Relaxed surfaces of V2O5 (P4/n)

Miller indices refer to the conventional cell with roughly a = 6.3 Å, c = 4.3 Å. A slab's termination, or an adsorbate's site, needn't be the most stable one. Unless it was free, the lattice is the bulk crystal's, which may come from another functional.

A (001) slab with H added as an adsorbate (1 H, 20 O and 8 V atoms, net moment 1 μB), relaxed in r2SCAN+rVV10 with the first 8 atoms held:
29
Lattice="6.2881 0 0 0 6.2881 0 0 0 24.7678" pbc="T T F"
O 4.71 4.717 6.018
V 4.715 4.718 7.573
O 5.044 0.238 7.981
O 4.378 2.911 7.984
O 0.231 4.383 7.98
O 2.908 5.056 7.989
V 4.712 1.574 8.97
V 1.568 4.719 8.97
O 3.335 1.234 9.936
O 6.09 1.893 9.944
O 1.892 3.332 9.918
O 1.248 6.079 9.967
O 4.696 4.677 10.188
V 1.57 1.571 10.421
V 4.703 4.653 11.774
O 1.583 1.611 12.012
O 5.03 0.129 12.347
O 4.381 2.883 12.334
O 0.218 4.293 12.251
O 2.89 4.97 12.288
V 1.537 4.66 13.21
V 4.705 1.51 13.286
O 1.172 5.95 14.218
O 3.35 1.206 14.296
O 6.077 1.835 14.27
O 1.927 3.372 14.493
V 1.543 1.413 14.721
H 2.388 3.72 15.266
O 1.549 1.357 16.284

A (001) slab with H added as an adsorbate (1 H, 20 O and 8 V atoms, net moment 1 μB), relaxed in r2SCAN+rVV10 with the first 8 atoms held:
29
Lattice="6.2881 0 0 0 6.2881 0 0 0 24.7678" pbc="T T F"
O 4.71 4.717 6.018
V 4.715 4.718 7.573
O 5.044 0.238 7.981
O 4.378 2.911 7.984
O 0.231 4.383 7.98
O 2.908 5.056 7.989
V 4.712 1.574 8.97
V 1.568 4.719 8.97
O 3.333 1.245 9.939
O 6.091 1.901 9.937
O 1.886 3.342 9.939
O 1.247 6.093 9.94
O 4.715 4.718 10.203
V 1.568 1.574 10.421
V 4.714 4.718 11.789
O 1.568 1.574 12.014
O 5.018 0.201 12.292
O 4.416 2.948 12.289
O 0.204 4.424 12.263
O 2.938 5.011 12.264
V 1.569 4.721 13.244
V 4.72 1.575 13.26
O 1.874 3.371 14.245
O 1.269 6.068 14.239
O 3.374 1.292 14.272
O 6.057 1.858 14.276
V 1.575 1.578 14.629
O 1.587 1.577 16.373
H 2.35 1.989 16.801

A (001) slab with H added as an adsorbate (1 H, 20 O and 8 V atoms, net moment 1 μB), relaxed in r2SCAN+rVV10 with the first 8 atoms held:
29
Lattice="6.2881 0 0 0 6.2881 0 0 0 24.7678" pbc="T T F"
O 4.71 4.717 6.018
V 4.715 4.718 7.573
O 5.044 0.238 7.981
O 4.378 2.911 7.984
O 0.231 4.383 7.98
O 2.908 5.056 7.989
V 4.712 1.574 8.97
V 1.568 4.719 8.97
O 3.336 1.245 9.94
O 6.087 1.889 9.948
O 1.892 3.336 9.929
O 1.244 6.083 9.964
O 4.688 4.699 10.183
V 1.57 1.571 10.422
V 4.696 4.688 11.768
O 1.584 1.595 12.014
O 0.22 4.291 12.271
O 2.879 5.012 12.317
O 5.018 0.174 12.37
O 4.374 2.899 12.359
V 1.526 4.686 13.221
V 4.712 1.546 13.303
O 1.154 5.982 14.243
O 3.34 1.227 14.324
O 6.103 1.927 14.274
O 1.956 3.389 14.475
V 1.536 1.426 14.715
H 2.674 3.644 15.069
O 1.534 1.386 16.278

A (001) slab with H added as an adsorbate (1 H, 20 O and 8 V atoms, net moment 1 μB), relaxed in r2SCAN+rVV10 with the first 8 atoms held:
29
Lattice="6.2881 0 0 0 6.2881 0 0 0 24.7678" pbc="T T F"
O 4.71 4.717 6.018
V 4.715 4.718 7.573
O 5.044 0.238 7.981
O 4.378 2.911 7.984
O 0.231 4.383 7.98
O 2.908 5.056 7.989
V 4.712 1.574 8.97
V 1.568 4.719 8.97
O 3.334 1.25 9.941
O 6.09 1.896 9.939
O 1.892 3.339 9.937
O 1.242 6.097 9.938
O 4.714 4.707 10.186
V 1.568 1.575 10.423
V 4.715 4.714 11.773
O 1.567 1.574 12.018
O 0.212 4.4 12.226
O 2.939 5.038 12.229
O 5.033 0.199 12.279
O 4.407 2.957 12.3
V 1.571 4.725 13.195
V 4.719 1.565 13.253
O 1.9 3.374 14.18
O 1.258 6.072 14.195
O 3.377 1.244 14.266
O 6.05 1.865 14.276
V 1.577 1.582 14.545
O 1.61 1.634 16.296
H 2.496 1.636 16.683

A (001) slab (20 O and 8 V atoms), relaxed in r2SCAN+rVV10 with the first 8 atoms held:
28
Lattice="6.2881 0 0 0 6.2881 0 0 0 24.7678" pbc="T T F"
O 4.71 4.717 6.018
V 4.715 4.718 7.573
O 5.044 0.238 7.981
O 4.378 2.911 7.984
O 0.231 4.383 7.98
O 2.908 5.056 7.989
V 4.712 1.574 8.97
V 1.568 4.719 8.97
O 3.337 1.243 9.938
O 6.085 1.903 9.94
O 1.897 3.345 9.939
O 1.235 6.09 9.941
O 4.712 4.718 10.253
V 1.568 1.574 10.412
V 4.71 4.719 11.836
O 1.568 1.574 11.995
O 5.043 0.203 12.306
O 4.378 2.947 12.307
O 0.192 4.387 12.31
O 2.94 5.051 12.309
V 4.71 1.575 13.276
V 1.567 4.719 13.278
O 3.373 1.238 14.262
O 6.048 1.912 14.261
O 1.904 3.383 14.264
O 1.229 6.054 14.265
V 1.567 1.574 14.67
O 1.566 1.575 16.224
